Relaxed structures: P4/nmm SmSF(001) on Fm-3m CaS(100)

1 cell of SmSF(001) on 1 of CaS(100), with [010] along [011]; the film is strained by +4.0% and +4.0% in the plane and −3.3% along its normal. The learned potential PET-MAD placed the film on the substrate, for up to three pairs of terminations. DFT then relaxed up to 6 Å on each side of the interface, with the rest of the substrate held and the rest of the film rigid, and the same atoms of each slab alone.

The interface (7 Ca, 6 F, 13 S and 6 Sm atoms), relaxed in r2SCAN+rVV10:
32
Lattice="4.0193 0 0 0 4.0193 0 0 0 50.4" pbc="T T F"
S 2.013 2.008 6.658
Ca 0.003 4.017 6.74
Ca 2.012 2.009 9.498
S 0.001 4.019 9.533
Ca 0 0 12.356
S 2.01 2.01 12.356
S 0 0 15.198
Ca 2.01 2.01 15.198
Ca 0 0 18.04
S 2.01 2.01 18.04
S 0.001 4.019 20.849
Ca 2.011 2.009 20.895
Ca 0.002 4.018 23.637
S 2.012 2.009 23.799
S 0.004 4.018 26.295
Sm 2.013 2.008 26.966
F 0.004 2.008 28.486
F 2.013 4.018 28.486
Sm 0.003 4.018 29.97
S 2.013 2.008 30.775
S 0.004 4.016 32.765
Sm 2.014 2.007 33.574
F 0.004 2.007 35.083
F 2.014 4.018 35.082
Sm 0.004 4.018 36.591
S 2.013 2.008 37.4
S 0.004 4.016 39.391
Sm 2.008 2.006 40.147
F 2.011 0.002 41.592
F 0.003 2.009 41.592
Sm 4.018 4.018 43.019
S 2.005 2.016 43.898

The strained slab of P4/nmm SmSF(001) alone (6 F, 6 S and 6 Sm atoms), relaxed in r2SCAN+rVV10:
18
Lattice="4.0193 0 0 0 4.0193 0 0 0 30.72" pbc="T T F"
S 0.014 4.006 6.399
Sm 2.024 1.999 7.286
F 0.014 1.999 8.774
F 2.023 4.01 8.774
Sm 0.016 4.012 10.25
S 2.024 2.001 11.058
S 0.014 4.009 13.048
Sm 2.024 1.999 13.857
F 0.015 1.999 15.366
F 2.024 4.01 15.365
Sm 0.014 4.01 16.874
S 2.024 2.001 17.683
S 0.014 4.009 19.674
Sm 2.019 1.999 20.43
F 0.013 2.001 21.875
F 2.022 4.013 21.875
Sm 0.009 4.011 23.302
S 2.016 2.009 24.181
